Relaxed point defects in Ga2SiS (P-4m2)

Each is one defect in a periodic cell, named by the atoms that it adds and removes. Nearby atoms may have rearranged, and its site needn't be the most stable one. Unless it was free, the lattice is the bulk crystal's, which may come from another functional.

One interstitial Si atom (Ga24S12Si13, charge +1, atomic moments summing to 0.5 μB), relaxed in r2SCAN:
49
Lattice="8.0518 -4.0259 5.3399 4.0259 8.0518 -5.3399 -4.0259 8.0518 5.3399" pbc="T T T"
S 2.067 6.108 -2.661
S 6.093 6.03 -2.647
Ga 2.113 4.01 -1.262
Ga 6.093 4.017 -1.223
Ga 2.015 8.006 -1.152
Ga 6.086 7.976 -1.184
Ga 2.006 12.129 -1.15
Si 0.101 0.013 0.023
Si 4.093 4.024 0.048
Si 4.058 8.069 0.018
Si 4.05 12.062 0.021
Si 0.114 3.991 0.05
Si 8.085 4.052 0.055
Si 0.02 8.015 0.095
Si 8.084 8.006 0.058
Si 0 12.119 0.075
Si 1.345 1.994 0.74
Ga 4.273 2.024 1.305
Ga 8.118 2.034 1.272
Ga 0.053 5.999 1.337
Ga 7.87 6.03 1.342
Ga 4.039 6.052 1.254
Ga 0.068 10.071 1.271
Ga 4.09 10.063 1.27
Ga 0.042 14.123 1.321
S -1.978 5.964 2.669
S 2.065 6.056 2.717
S 6.087 10.036 2.701
S -1.961 10.056 2.688
S 2.074 10.077 2.698
S 2.275 2.03 2.766
S 6.203 2.026 2.765
S 5.959 6.039 2.769
S 9.759 6.04 2.876
Ga -1.919 8.036 4.065
Ga 2.055 8.087 4.143
Ga 6.069 12.121 4.129
Ga 6.078 -0.105 4.156
Ga 6.07 4.019 4.181
Ga 2.055 4.106 4.175
Ga 6.048 8.075 4.156
Si 4.062 4.018 5.403
Si 0.05 8.086 5.385
Si 4.052 8.07 5.395
Ga 6.844 -2.027 6.193
Ga 4.034 1.985 6.593
Ga 0.041 6.043 6.563
Ga 4.09 6.045 6.592
S 2.066 6.026 8.016

One interstitial Si atom (Ga24S12Si13, charge -1, atomic moments summing to 0.5 μB), loosely relaxed in r2SCAN:
49
Lattice="8.0518 -4.0259 5.3399 4.0259 8.0518 -5.3399 -4.0259 8.0518 5.3399" pbc="T T T"
S 6 5.728 -2.784
S 2.055 5.987 -2.659
Ga 5.985 7.765 -1.506
Ga 6.053 3.915 -1.313
Ga 1.985 8.013 -1.254
Ga 1.964 12.061 -1.301
Ga 2.003 3.946 -1.159
Si 4.076 4.087 -0.068
Si 4.046 8.024 -0.132
Si 7.944 8.013 -0.145
Si 8.045 4.001 -0.046
Si -0.008 8.047 0.015
Ga -0.209 1.913 1.135
Ga 4.044 10.043 1.083
Ga 8.188 2.029 1.235
Ga -0.072 6.001 1.2
Ga 8.053 6.042 1.156
Ga 4.009 6.082 1.189
Ga 0.029 10.052 1.243
Ga -0.064 14.025 1.153
Ga 4.439 2.232 1.301
Si 1.884 1.071 1.891
S 5.95 9.96 2.546
S 5.996 6.014 2.614
S 9.966 5.998 2.642
S 1.953 6.18 2.629
S 2.028 10.007 2.641
S 6.306 2.088 2.721
S -1.949 10.084 2.725
S 2.98 2.527 3.101
Ga 5.946 11.973 3.944
Ga 5.947 7.984 4.036
Ga 6.01 -0.031 4.087
Ga 6.034 4.1 4.135
Ga 2.07 4.379 4.143
Ga -2.097 8.03 4.104
Ga 1.859 8.106 4.211
Si -0.003 4.047 5.227
Si 7.889 11.996 5.208
Si 7.999 -0.063 5.344
Si 7.981 7.993 5.266
Si 4.047 4.141 5.447
Si 3.974 8.065 5.362
Si -0.232 8.193 5.603
Ga 3.933 1.987 6.432
Ga -0.044 6.022 6.545
Ga 4.094 6.103 6.683
S 5.986 1.969 7.949
S 1.998 6.015 7.976

One interstitial Si atom (Ga24S12Si13, charge -3, atomic moments summing to 0.5 μB), loosely relaxed in r2SCAN:
49
Lattice="8.0518 -4.0259 5.3399 4.0259 8.0518 -5.3399 -4.0259 8.0518 5.3399" pbc="T T T"
S 5.868 6.237 -2.583
Ga 2.105 12.017 -1.417
Ga 1.946 8.033 -1.272
Ga 5.981 4.169 -1.151
Ga 6.015 8.279 -1.061
Ga 1.806 4.392 -0.67
Si 3.915 8.135 0.046
Si 0.104 12.309 -0.038
Si 8.008 4.19 0.133
Si 0.034 8.142 0.137
Si 3.963 12.13 0.051
Si 4.016 4.147 0.2
Si 7.944 8.317 0.362
Ga 0.838 5.947 1.029
Ga 0.114 14.531 0.967
Ga 0.061 1.23 1.087
Ga 0.198 10.249 1.216
Ga 3.838 10.126 1.314
Ga 7.996 2.16 1.397
Ga 4.125 6.182 1.409
Ga 7.963 6.19 1.388
Ga 4.034 2.128 1.459
S -1.204 5.001 1.886
S 10 2.099 2.714
S 9.943 5.942 2.687
S -1.524 10.427 2.71
S 2.001 10.183 2.825
S 2.128 2.208 2.878
S 6.02 2.165 2.918
S 6.012 6.232 2.868
S 5.546 10.038 2.892
S 2.272 6.201 2.973
Si -1.784 8.534 3.765
Ga 5.903 12.357 4.027
Ga 5.977 4.187 4.327
Si 7.978 -1.133 4.402
Ga 5.93 0.083 4.439
Ga 2.16 4.116 4.448
Ga 5.935 8.134 4.381
Ga 1.981 8.154 4.386
Si -0.189 8.213 5.423
Si 3.951 8.081 5.721
Si 4.121 4.197 5.915
Ga -0.363 6.111 6.555
Ga 6.401 3.228 7.106
Ga 3.682 2.166 7.199
Ga 3.94 6.241 7.327
S 1.401 6.205 8.022
Si 4.168 3.483 9.274

One interstitial Si atom (Ga24S12Si13, charge -5, atomic moments summing to 0.5 μB), loosely relaxed in r2SCAN:
49
Lattice="8.0518 -4.0259 5.3399 4.0259 8.0518 -5.3399 -4.0259 8.0518 5.3399" pbc="T T T"
S 5.785 6.19 -2.661
Ga 1.892 8.055 -1.28
Ga 2.096 11.889 -1.347
Ga 6.017 4.195 -1.221
Ga 6.055 8.46 -0.983
Ga 10.278 4.846 -0.835
Ga 1.83 4.365 -0.723
Si 8.075 4.275 0.043
Si 3.907 8.153 -0.011
Si 4.036 4.136 0.134
Si 3.977 12.11 0.088
Si 0.011 7.938 0.19
Si 7.993 8.374 0.397
Ga 0.444 1.365 0.748
Ga 0.783 5.783 1.047
Ga 0.012 14.141 1.003
Ga 0.18 10.045 1.223
Ga 8.083 2.22 1.263
Ga 4.101 6.181 1.33
Ga 3.899 10.09 1.333
Ga 7.921 6.213 1.39
Ga 4.081 2.155 1.45
S -1.191 4.949 2.03
S 10.091 2.128 2.6
S 9.841 5.913 2.707
S -1.526 10.366 2.695
S 5.953 6.129 2.826
S 2.007 10.166 2.805
S 6.059 2.253 2.855
S 2.24 6.222 2.907
S 5.566 9.918 2.918
S 2.263 2.338 2.951
Si -1.935 8.653 4.022
Si 7.95 -1.005 4.214
Ga 5.89 0.171 4.299
Ga 5.894 8.027 4.289
Ga 1.956 8.173 4.329
Ga 5.943 4.152 4.427
Ga 2.152 4.203 4.473
Si 8.085 8.015 5.26
Si -0.176 8.229 5.442
Si 3.933 8.119 5.628
Si 4.025 4.23 5.945
Ga -0.394 6.116 6.546
Ga 3.646 2.22 7.236
Ga 3.849 6.316 7.218
Ga 6.264 3.197 7.313
S 1.365 6.313 8.021
Si 4.128 3.327 9.535

One interstitial Ga atom (Ga25S12Si12, charge +3), loosely relaxed in r2SCAN:
49
Lattice="8.0518 -4.0259 5.3399 4.0259 8.0518 -5.3399 -4.0259 8.0518 5.3399" pbc="T T T"
S 6.068 6.063 -2.639
S 1.995 10.078 -2.627
Ga 1.975 12.133 -1.253
Ga 1.997 4.013 -1.23
Ga 1.994 8.069 -1.213
Ga 6.036 3.899 -1.14
Ga 6.03 7.999 -1.007
Si 3.999 4.05 0.016
Si 3.973 12.054 -0.009
Si 8.047 4.031 0.081
Si 3.964 8.036 0.063
Si 8.087 8.043 0.076
Ga -0.14 2.094 1.238
Ga 4.153 2.052 1.243
Ga -0.005 6.082 1.22
Ga -0.004 10.083 1.233
Ga -0.193 14.048 1.207
Ga 1.972 -0.063 1.283
Ga 8.035 2.003 1.282
Ga 4.024 6.036 1.289
Ga 8.05 6.05 1.299
Ga 4.002 10.06 1.255
S 2.002 1.854 2.665
S 6.059 2.003 2.706
S 10.03 2.025 2.711
S 6.025 6.035 2.683
S 1.976 6.06 2.687
S 1.988 10.044 2.699
S 6.015 10.065 2.666
Ga -2.035 8.081 3.92
Ga 2.077 8.039 4.04
Ga 5.916 12.027 4.037
Ga 6.025 0.007 4.128
Ga 6.036 4.048 4.101
Ga 5.983 8.033 4.087
Ga 1.994 4.187 4.206
Si 8.001 -3.983 5.296
Si 8.044 0.047 5.338
Si 4.033 4.009 5.332
Si 8.037 4.059 5.337
Si 0 8.046 5.326
Si 8.01 8.045 5.302
Si 4.004 8.054 5.388
Ga 4.002 2.022 6.585
Ga 0.129 5.974 6.602
Ga 4.011 6.018 6.561
S 6.036 2.046 7.992
S 2.053 6.021 8.049
S 6.036 6.062 7.985

One interstitial Ga atom (Ga25S12Si12, charge +1), relaxed in r2SCAN:
49
Lattice="8.0518 -4.0259 5.3399 4.0259 8.0518 -5.3399 -4.0259 8.0518 5.3399" pbc="T T T"
S 6.02 6.033 -2.695
Ga 2.029 4.28 -1.407
Ga 6.028 4.004 -1.26
Ga 6.04 8.026 -1.255
Ga 1.995 8.1 -1.191
Ga 1.973 12.036 -1.207
Ga 2.029 2.009 -0.022
Si 0.076 3.96 -0.003
Si 3.997 3.994 -0.004
Si 8.033 4.05 -0.019
Si 8.042 8.034 -0.024
Si 4.036 8.059 0.002
Si 4.007 12.072 -0.005
Si 0.007 8.054 0.069
Ga 8.082 2.045 1.205
Ga 0.056 5.996 1.221
Ga 3.998 6.033 1.235
Ga 7.954 6.041 1.233
Ga 4.055 10.069 1.248
Ga 0.052 14.133 1.176
Ga 0.034 10.079 1.266
Ga -0.218 2.006 1.399
Ga 4.296 2.014 1.394
S 10.104 2.214 2.569
S 2.052 2.017 2.687
S 6.011 6.024 2.677
S 9.888 6.035 2.743
S 2.011 6.051 2.687
S 2.04 10.066 2.68
S 6.056 10.079 2.682
S 6.232 2.01 2.788
Ga -2.005 7.794 3.927
Ga 6.07 -0.077 4.142
Ga 2.006 4.042 4.123
Ga 2.002 8.084 4.119
Ga 6.019 8.056 4.097
Ga 6.034 12.126 4.091
Ga 6.062 4.061 4.164
Si 4.023 4.02 5.349
Si -3.979 8.112 5.299
Si -0.045 8.095 5.335
Si 4.02 8.068 5.348
Si 8.017 8.06 5.36
Ga 3.976 1.988 6.536
Ga -0.031 6.046 6.553
Ga 4.014 6.044 6.552
S 6.043 1.815 7.907
S 6.039 6.036 7.978
S 2.003 6.051 7.982

One interstitial Ga atom (Ga25S12Si12, charge +2, atomic moments summing to 0.6 μB), relaxed in r2SCAN:
49
Lattice="8.0518 -4.0259 5.3399 4.0259 8.0518 -5.3399 -4.0259 8.0518 5.3399" pbc="T T T"
S 1.994 6.032 -2.619
S 6.025 5.977 -2.622
Ga 6.044 3.92 -1.185
Ga 2.006 3.996 -1.219
Ga 1.982 8.06 -1.215
Ga 1.986 12.115 -1.233
Ga 6.015 8.035 -1.053
Si 4.019 4.041 0.006
Si 3.963 8.046 0.05
Si 8.072 8.046 0.049
Si 4 12.065 -0.011
Si 8.043 4.015 0.066
Ga -0.134 2.08 1.247
Ga -0.01 6.055 1.225
Ga 0.007 10.064 1.226
Ga 4.014 10.07 1.247
Ga -0.138 14.026 1.241
Ga 8.055 2.002 1.283
Ga 4.129 2.067 1.259
Ga 4.015 6.033 1.268
Ga 8.027 6.04 1.273
Ga 1.985 -0.004 1.351
S 6.056 2.008 2.702
S 2.003 2.052 2.721
S 6.015 6.037 2.681
S 10.029 6.046 2.701
S 1.981 6.063 2.676
S 2.001 10.049 2.684
S 6.02 10.063 2.67
Ga -2.032 8.062 3.948
Ga 6.024 0.005 4.114
Ga 6.017 4.042 4.116
Ga 1.997 4.136 4.139
Ga 2.061 8.049 4.052
Ga 5.992 8.036 4.089
Ga 5.948 12.049 4.061
Si 8.038 0.025 5.331
Si 4.009 4.032 5.347
Si 8.027 4.033 5.342
Si 8.014 8.034 5.311
Si -0.002 8.056 5.326
Si 8.011 12.085 5.32
Si 4.01 8.056 5.377
Ga 4.001 2.023 6.575
Ga 0.093 5.984 6.588
Ga 4.022 6.033 6.577
S 6.033 2.02 7.989
S 2.033 6.032 8.038
S 6.048 6.055 7.989

S in place of one Si atom (Ga24S13Si11, charge +2), relaxed in r2SCAN:
48
Lattice="8.0518 -4.0259 5.3399 4.0259 8.0518 -5.3399 -4.0259 8.0518 5.3399" pbc="T T T"
S 2.055 6.069 -2.687
S 6.018 6.063 -2.679
S 2.061 10.045 -2.691
Ga 2.069 4.021 -1.237
Ga 6.067 4.007 -1.237
Ga 6.03 8.044 -1.207
Ga 2.035 8.062 -1.207
Ga 2.021 12.086 -1.241
Si 4.063 4.039 0.017
Si 4.035 8.053 0.037
Si 4.019 12.072 -0.001
Si 8.069 4.032 0.06
Ga 4.035 2.032 1.243
Ga 8.041 1.989 1.234
Ga 0.012 6.036 1.227
Ga 8.057 6.065 1.244
Ga 0.017 10.069 1.23
Ga 4.018 10.072 1.24
Ga 0.025 2.106 1.298
Ga 4.028 6.045 1.256
Ga 0.009 14.002 1.298
S 1.994 1.972 2.658
S 6.049 2.013 2.665
S 1.994 6.042 2.666
S 6.058 6.047 2.666
S 2.011 10.07 2.673
S 6.078 10.105 2.675
Ga -1.928 8.048 4.031
Ga 5.959 12.072 4.038
Ga 6.028 0.001 4.074
Ga 1.992 4.04 4.09
Ga 6.045 4.035 4.092
Ga 1.964 8.048 4.091
Ga 5.986 8.05 4.078
Si 4.037 0.002 5.332
Si 8.061 0.003 5.268
Si 4.021 4.018 5.292
Si 8.053 4.028 5.326
S -4.02 8.056 5.331
Si 3.986 8.05 5.327
Si 8.02 8.052 5.275
Si -0.018 8.048 5.407
Ga 4.029 2.027 6.535
Ga 4.022 6.02 6.525
Ga -0.005 6.007 6.582
S 6.01 2.035 8.01
S 2.055 5.997 8.016
S 6.009 6.014 8.01

Si in place of one S atom (Ga24S11Si13, charge -2), relaxed in r2SCAN:
48
Lattice="8.0518 -4.0259 5.3399 4.0259 8.0518 -5.3399 -4.0259 8.0518 5.3399" pbc="T T T"
S 6.022 6.072 -2.685
S 2.032 10.041 -2.656
Ga 6.026 4.081 -1.279
Ga 6.019 8.122 -1.287
Ga 2.008 4.051 -1.213
Ga 2.036 8.05 -1.201
Ga 2.047 12.056 -1.205
Si 4.049 4.006 -0.027
Si 8.043 4.039 -0.027
Si -0.003 8.045 0.011
Si 4.054 8.011 0.032
Si 8.011 8.022 0.008
Si 0.007 12.079 0.003
Ga 8.027 2.028 1.215
Ga 0.002 6.006 1.22
Ga 4.01 6.002 1.236
Ga 0.02 10.063 1.244
Ga 4.013 10.053 1.209
Ga 0.004 14.124 1.204
Ga 0.082 2.014 1.282
Ga 3.954 2.025 1.267
Ga 8.106 6.033 1.256
S 6.041 2.055 2.639
Si 2.026 2.011 2.673
S 10.062 2.027 2.654
S -2.004 6.021 2.679
S 2.006 6.006 2.67
S 6.049 6.02 2.679
S 6.026 10.022 2.657
S -1.98 10.088 2.677
S 2.026 10.057 2.672
Ga 6.004 0.033 4.103
Ga 2.004 3.947 4.057
Ga 6.013 4.017 4.132
Ga -2.007 8.049 4.124
Ga 2.006 7.996 4.075
Ga 6.041 8.028 4.101
Ga 6.032 12.063 4.07
Si 8.022 -3.987 5.304
Si 8.012 -0.03 5.315
Si 4.019 8.05 5.335
Si 0.027 8.085 5.324
Si 3.986 4.048 5.367
Si 0.039 4.054 5.377
Ga 4.032 2 6.551
Ga 4.044 6.044 6.594
Ga -0.015 6.073 6.567
S 2.02 6.054 8.009

Si in place of one S atom (Ga24S11Si13, charge -1, atomic moments summing to 0.6 μB), relaxed in r2SCAN:
48
Lattice="8.0518 -4.0259 5.3399 4.0259 8.0518 -5.3399 -4.0259 8.0518 5.3399" pbc="T T T"
S 6.019 6.088 -2.687
S 2.027 10.046 -2.66
Ga 6.034 4.075 -1.289
Ga 6.028 8.103 -1.258
Ga 2.007 4.042 -1.233
Ga 2.026 8.041 -1.217
Ga 2.04 12.061 -1.21
Si 4.048 4.002 -0.047
Si 8.044 4.037 -0.036
Si -0.003 8.041 0.004
Si 4.043 8.012 0.016
Si 8.025 8.025 0.009
Si 0.003 12.079 -0.004
Ga 8.027 2.026 1.221
Ga 0.003 6.002 1.232
Ga 0.017 10.062 1.249
Ga 4.01 10.053 1.231
Ga -0.001 14.126 1.209
Ga 0.084 2.007 1.311
Ga 3.96 2.022 1.308
Ga 4.018 5.993 1.255
Ga 8.101 6.024 1.262
S 6.041 2.049 2.641
S 10.062 2.021 2.648
Si 2.024 2.02 2.689
S -1.998 6.026 2.68
S 2.006 5.995 2.671
S 6.048 6.018 2.673
S 6.029 10.024 2.654
S -1.986 10.085 2.669
S 2.023 10.057 2.666
Ga 6.008 0.02 4.095
Ga 2.011 3.969 4.093
Ga 6.016 4.018 4.127
Ga 2.014 8.007 4.069
Ga 6.04 8.032 4.096
Ga -2.015 8.054 4.112
Ga 6.027 12.063 4.057
Si 8.018 -0.036 5.307
Si 0.024 8.094 5.302
Si 4.02 8.054 5.327
Si 3.999 4.048 5.37
Si 0.028 4.052 5.371
Ga 4.044 2.004 6.565
Ga -0.015 6.086 6.576
Ga 4.041 6.053 6.597
S 2.013 6.053 7.996
Si 3.989 4.069 10.633

Si in place of one Ga atom (Ga23S12Si13, charge +1), loosely relaxed in r2SCAN:
48
Lattice="8.0518 -4.0259 5.3399 4.0259 8.0518 -5.3399 -4.0259 8.0518 5.3399" pbc="T T T"
S 6.034 6.029 -2.657
S 2.152 10.069 -2.736
S 2.034 5.99 -2.647
Ga 2.022 3.962 -1.225
Ga 6.037 4.005 -1.232
Ga 2.041 8.003 -1.233
Ga 6.01 8.009 -1.222
Ga 2.032 12.135 -1.246
Si -0.001 0.065 0.043
Si -0.007 3.963 0.034
Si 4.03 4.033 0.017
Si 8.052 3.998 0.009
Si 4.026 8.045 0.037
Si 4.015 12.094 0.022
Ga 4.079 2.001 1.194
Ga 0.007 6.029 1.234
Ga 7.997 6.042 1.16
Ga 0.024 10.064 1.211
Ga 4.036 10.075 1.241
Ga 0.012 14.099 1.241
Si 0.001 2.016 1.327
Ga 8.08 1.989 1.253
Ga 4.025 6.036 1.263
S 1.87 2.012 2.622
S 6.075 1.98 2.682
S 6.052 6.04 2.671
S 2.003 6.052 2.671
S 2.023 10.066 2.667
S 6.057 10.101 2.677
Ga 6.033 -0.039 4.094
Ga 6.044 4.015 4.09
Ga 1.977 4.074 4.108
Ga -2.014 8.099 4.1
Ga 2.01 8.066 4.104
Ga 6.038 8.063 4.091
Ga 6.032 12.109 4.112
Si 4.022 0.033 5.321
Si 4.018 4.015 5.296
Si 8.06 4.019 5.309
Si -0.007 8.036 5.338
Si 4.029 8.055 5.325
Si 8.057 8.061 5.31
Ga 4.021 6.031 6.531
Ga 4.017 2.035 6.574
Ga -0.007 6.043 6.595
S 6.034 2.056 8.006
S 2.024 6.03 7.999
S 6.04 6.034 7.982

Ga in place of one S atom (Ga25S11Si12, charge +1), relaxed in r2SCAN:
48
Lattice="8.0518 -4.0259 5.3399 4.0259 8.0518 -5.3399 -4.0259 8.0518 5.3399" pbc="T T T"
Si 4.018 8.11 -5.263
S 6.049 5.998 -2.721
S 2.039 5.996 -2.612
Ga 6.072 3.957 -1.289
Ga 2.012 3.953 -1.177
Ga 5.985 7.832 -1.249
Ga 1.967 8.024 -1.209
Ga 1.957 12.122 -1.228
Si 4.078 3.951 -0.025
Si 8.069 4.007 -0.022
Si 4.005 8.027 -0.021
Si 0.002 3.961 0.091
Ga -0.067 6.034 1.235
Ga 4.029 5.979 1.2
Ga 7.991 6.027 1.205
Ga -0.024 10.072 1.236
Ga 4.072 10.066 1.195
Ga -0.035 14.098 1.237
Ga 8.142 2 1.258
Ga 4.217 2.008 1.39
Ga -0.067 2.002 1.502
S 6.017 6.037 2.632
S 1.996 6.087 2.614
S 2.043 10.055 2.599
S 6.053 10.078 2.649
Ga 2.173 2.011 2.69
S 6.197 1.992 2.683
S 9.957 6.06 2.691
Ga 6.075 -0.059 4.117
Ga 6.039 4.041 4.071
Ga 1.957 4.264 4.089
Ga -2.034 8.107 4.144
Ga 2.021 8.112 4.067
Ga 6.03 8.056 4.064
Ga 6.063 12.105 4.103
Si 4.009 0.02 5.265
Si -0.023 4.044 5.3
Si 3.996 4.011 5.253
Si 0.027 8.116 5.313
Si 4.031 8.067 5.3
Si 8.007 8.062 5.341
Si 8.01 4.03 5.35
Ga 0.027 6.09 6.534
Ga 4.006 6.051 6.537
Ga 4.003 2.021 6.552
S 5.986 2.055 8.024
S 2.022 6.034 7.98
S 6.001 6.032 7.994

Ga in place of one S atom (Ga25S11Si12, charge +3), relaxed in r2SCAN:
48
Lattice="8.0518 -4.0259 5.3399 4.0259 8.0518 -5.3399 -4.0259 8.0518 5.3399" pbc="T T T"
Si 4.027 8.03 -5.298
S 6.064 5.917 -2.696
S 2.046 5.992 -2.626
Ga 1.941 8.007 -1.265
Ga 1.94 12.138 -1.283
Ga 6.066 3.942 -1.233
Ga 2.001 3.953 -1.211
Ga 6.066 7.627 -1.105
Si 4.025 4.021 0.001
Si 8.054 3.998 0.027
Si 3.981 8.067 -0.048
Si 0.007 4.034 0.052
Ga 4.426 1.992 1.111
Ga -0.235 2.006 1.183
Ga 7.963 6.023 1.214
Ga -0.1 6.069 1.227
Ga -0.013 10.072 1.219
Ga -0.044 14.066 1.249
Ga 8.155 1.996 1.268
Ga 4.066 6.015 1.254
Ga 4.058 10.064 1.278
S 1.989 6.176 2.624
S 2.026 10.071 2.631
S 6.164 1.984 2.695
S 6.003 6.052 2.661
S 9.961 6.058 2.661
S -2.01 10.058 2.673
S 6.023 10.074 2.666
Ga 0.919 2.039 3.618
Ga 6.056 -0.057 4.098
Ga 6.042 4.046 4.059
Ga -2.043 8.095 4.106
Ga 2.032 8.139 4.104
Ga 6.027 8.059 4.107
Ga 6.029 12.072 4.136
Ga 2.051 4.51 4.238
Si 4.043 0.023 5.332
Si -0.03 4.01 5.261
Si 4.049 4.025 5.321
Si 8.016 4.041 5.338
Si -0.014 8.03 5.328
Si 4.033 8.065 5.344
Si 8.029 8.057 5.342
Ga 3.949 2.03 6.579
Ga 0.086 6.052 6.618
Ga 4.05 6.059 6.575
S 5.977 2.055 7.999
S 2.038 6.01 8.024

Ga in place of one S atom (Ga25S11Si12, charge -1), relaxed in r2SCAN:
48
Lattice="8.0518 -4.0259 5.3399 4.0259 8.0518 -5.3399 -4.0259 8.0518 5.3399" pbc="T T T"
S 5.963 6.038 -2.709
S 1.986 6.005 -2.615
Ga 5.912 7.983 -1.379
Ga 6.001 4.014 -1.269
Ga 1.942 8.026 -1.203
Ga 1.997 12.081 -1.188
Ga 2.012 3.982 -1.132
Si 11.995 3.999 0.001
Si 8.016 4.06 -0.02
Si 3.985 8.052 -0.023
Si 0.003 3.898 0.145
Si 4.054 3.974 0.054
Ga 4.004 6.018 1.225
Ga 7.958 6.09 1.198
Ga 4.022 10.077 1.201
Ga -0.077 14.05 1.225
Ga 8.048 2.055 1.257
Ga -0.03 5.978 1.277
Ga -0.009 10.024 1.276
Ga 4.106 1.95 1.366
Ga -0.054 1.829 1.463
S 2.026 10.067 2.649
S 6.122 2.01 2.712
Ga 2.086 2.245 2.672
S 5.993 6.032 2.674
S 9.943 6.043 2.678
S 2.022 6.111 2.667
S 6.002 10.024 2.665
S -1.978 10.079 2.741
Ga 1.988 4.158 4.1
Ga 6.009 8.032 4.119
Ga 2.013 8.057 4.084
Ga 5.998 12.065 4.07
Ga 6.041 -0.056 4.18
Ga 5.979 4.026 4.154
Ga -2.033 8.055 4.187
Si 3.925 0.076 5.248
Si 0.038 8.08 5.334
Si 7.995 3.978 5.384
Si 0.004 4.078 5.373
Si 3.967 4.121 5.4
Si 8.016 7.999 5.359
Si 4.005 8.09 5.363
Ga 3.982 2.063 6.558
Ga -0.011 6.074 6.575
Ga 4.066 6.095 6.64
S 5.992 2.002 8.034
S 2.017 6.044 8.026

Ga in place of one S atom (Ga25S11Si12, charge -3), relaxed in r2SCAN:
48
Lattice="8.0518 -4.0259 5.3399 4.0259 8.0518 -5.3399 -4.0259 8.0518 5.3399" pbc="T T T"
S 5.975 6.072 -2.672
S 2.005 10.032 -2.605
Ga 6 4.099 -1.274
Ga 5.982 8.085 -1.271
Ga 1.991 4.04 -1.16
Ga 2.01 8.029 -1.165
Ga 2.02 12.064 -1.158
Si 4.044 4.002 -0.004
Si 8.024 4.053 -0.025
Si 12.008 4.069 -0.017
Si 7.986 8.003 0.017
Si 4.029 7.99 0.061
Ga 8.016 2.043 1.223
Ga -0.044 6.005 1.249
Ga 3.988 10.042 1.216
Ga -0.032 14.124 1.224
Ga 0.025 2.007 1.327
Ga 3.975 2.032 1.306
Ga 3.982 5.992 1.265
Ga 8.112 6.033 1.287
Ga 0.004 10.063 1.29
S 6.054 2.097 2.646
Ga 2.02 2.012 2.708
S 10.046 2.016 2.683
S 1.96 6.016 2.685
S 6.021 6.018 2.696
S 5.995 9.987 2.66
S -1.979 10.091 2.726
S 2.013 10.063 2.687
Ga 5.984 0.039 4.109
Ga 1.971 3.994 4.067
Ga 1.98 7.991 4.074
Ga 6.007 8.014 4.111
Ga 6.011 12.068 4.064
Ga 5.984 4.034 4.151
Ga -2.023 8.049 4.178
Si 7.974 -0.038 5.345
Si 0.027 8.094 5.35
Si 8.015 4.022 5.384
Si 0.022 4.061 5.41
Si 3.95 4.069 5.391
Si 8.019 8.046 5.37
Si 3.987 8.055 5.353
Ga 3.988 1.994 6.544
Ga -0.041 6.079 6.588
Ga 4.031 6.053 6.632
S 6.004 1.996 8.045
S 2.002 6.061 8.027

Ga in place of one S atom (Ga25S11Si12, charge +2, atomic moments summing to 0.5 μB), loosely relaxed in r2SCAN:
48
Lattice="8.0518 -4.0259 5.3399 4.0259 8.0518 -5.3399 -4.0259 8.0518 5.3399" pbc="T T T"
Si 3.989 8.066 -5.28
S 6.053 5.943 -2.709
S 2.013 5.997 -2.626
Ga 6.052 3.96 -1.252
Ga 1.94 8.023 -1.258
Ga 1.932 12.11 -1.267
Ga 1.974 3.968 -1.193
Ga 6.093 7.685 -1.134
Si 3.998 8.077 -0.087
Si 4.014 4.039 -0.005
Si 8.042 4.006 0.005
Si -0.023 3.99 0.069
Ga 4.404 2.012 1.124
Ga -0.112 6.043 1.226
Ga 4.069 6.046 1.23
Ga 7.98 6.009 1.239
Ga -0.02 10.066 1.244
Ga 4.065 10.065 1.235
Ga -0.059 14.079 1.241
Ga -0.192 1.998 1.343
Ga 8.126 2.005 1.253
S 1.987 6.144 2.615
S 2.028 10.068 2.628
S 6.141 2.004 2.702
S 9.889 6.042 2.687
S 5.996 6.057 2.661
S -2.007 10.063 2.701
S 6.015 10.061 2.66
Ga 1.235 2.048 3.446
Ga 6.054 -0.07 4.104
Ga 6.038 4.061 4.075
Ga -2.068 8.087 4.139
Ga 2.02 8.114 4.088
Ga 6.02 8.057 4.101
Ga 6.026 12.081 4.119
Ga 2.077 4.445 4.224
Si -0.022 3.999 5.235
Si -0.02 8.04 5.334
Si 4.02 8.064 5.34
Si 4.049 -0.007 5.351
Si 8.015 4.032 5.354
Si 4.057 4.052 5.365
Si 8.015 8.051 5.356
Ga 3.95 2.021 6.573
Ga 0.077 6.03 6.575
Ga 4.066 6.073 6.6
S 5.961 2.046 8.019
S 2.031 6.011 8.006

Ga in place of one S atom (Ga25S11Si12, charge -2, atomic moments summing to 0.6 μB), relaxed in r2SCAN:
48
Lattice="8.0518 -4.0259 5.3399 4.0259 8.0518 -5.3399 -4.0259 8.0518 5.3399" pbc="T T T"
S 5.97 6.055 -2.688
Ga 5.997 4.054 -1.27
Ga 5.953 8.035 -1.323
Ga 1.971 8.03 -1.189
Ga 2.011 12.072 -1.171
Ga 2 4.01 -1.142
Si 4.048 3.986 0.027
Si 12.001 4.032 -0.01
Si 8.019 4.055 -0.025
Si 4.004 8.026 0.011
Si 7.974 8.067 -0.035
Si -0.043 3.944 0.07
Ga 8.028 2.051 1.241
Ga 4.003 6.009 1.238
Ga 8.027 6.064 1.237
Ga 4.008 10.063 1.206
Ga -0.054 14.088 1.225
Ga 4.041 1.993 1.344
Ga -0.032 5.991 1.26
Ga -0.002 10.047 1.286
Ga -0.03 1.923 1.382
S 10.039 1.997 2.701
Ga 2.041 2.117 2.694
S 6.085 2.054 2.682
S 6.008 6.029 2.688
S 9.986 6.025 2.706
S 2 6.053 2.672
S 5.999 10.009 2.662
S -1.977 10.085 2.738
S 2.022 10.063 2.669
Ga 6.016 -0.008 4.143
Ga 1.986 4.065 4.09
Ga 1.998 8.017 4.077
Ga 6.005 8.028 4.119
Ga 6.005 12.068 4.066
Ga 5.983 4.031 4.153
Ga -2.027 8.049 4.184
Si 0.035 8.092 5.341
Si 8.006 4.004 5.387
Si 0.016 4.073 5.392
Si 3.963 4.093 5.399
Si 8.018 8.023 5.365
Si 3.994 8.07 5.364
Ga 3.992 2.028 6.552
Ga -0.027 6.081 6.579
Ga 4.05 6.07 6.64
S 6.004 1.998 8.04
S 2.007 6.054 8.022
